Relaxed structures from a DFT study of these cases:
- the reaction Ni* + Cl* + H2O(g) → Ni(OH)* + HCl(g) at a top Ni atom (originally bonded to 5 Cl) on NiCl2(10-14)
- the reaction Ni(OH)* + Cl* → Ni vacancy + NiCl(OH)(g) at a top Ni atom (originally bonded to 5 Cl) on NiCl2(10-14)
- the reaction Ni* + 2 Cl* → Ni vacancy + NiCl2(g) at a top Ni atom (originally bonded to 5 Cl) on NiCl2(10-14)
- the reaction Ni* + 2 Cl* + H2O(g) → Ni vacancy + NiCl(OH)(g) + HCl(g) at a top Ni atom (originally bonded to 5 Cl) on NiCl2(10-14)
- the etch reaction NiCl2(s) + H2O(g) → NiCl(OH)(g) + HCl(g) of bulk NiCl2 (R-3m)
- a top Ni atom (originally bonded to 5 Cl) carrying 1 OH (the surface has 1 Cl fewer) on NiCl2(10-14)

They can include metastable forms and reference structures, such as a clean host or a free molecule. Learned potentials proposed many of the starting structures, and made any amorphous part.

A molecule (1 Cl, 1 H, 1 Ni and 1 O atoms, net moment 2 μB), relaxed in r2SCAN+rVV10:
4
pbc="F F F"
Ni 0.086 0.042 0.559
Cl 0.773 1.256 2.046
O -0.43 -0.795 -0.846
H -0.429 -0.503 -1.759

A molecule (1 Cl, 1 H, 1 Ni and 1 O atoms), relaxed in r2SCAN+rVV10:
4
pbc="F F F"
Ni 0.309 -0.707 0.339
Cl 0.625 0.342 2.019
O -0.671 -0.18 -0.931
H -0.263 0.545 -1.426
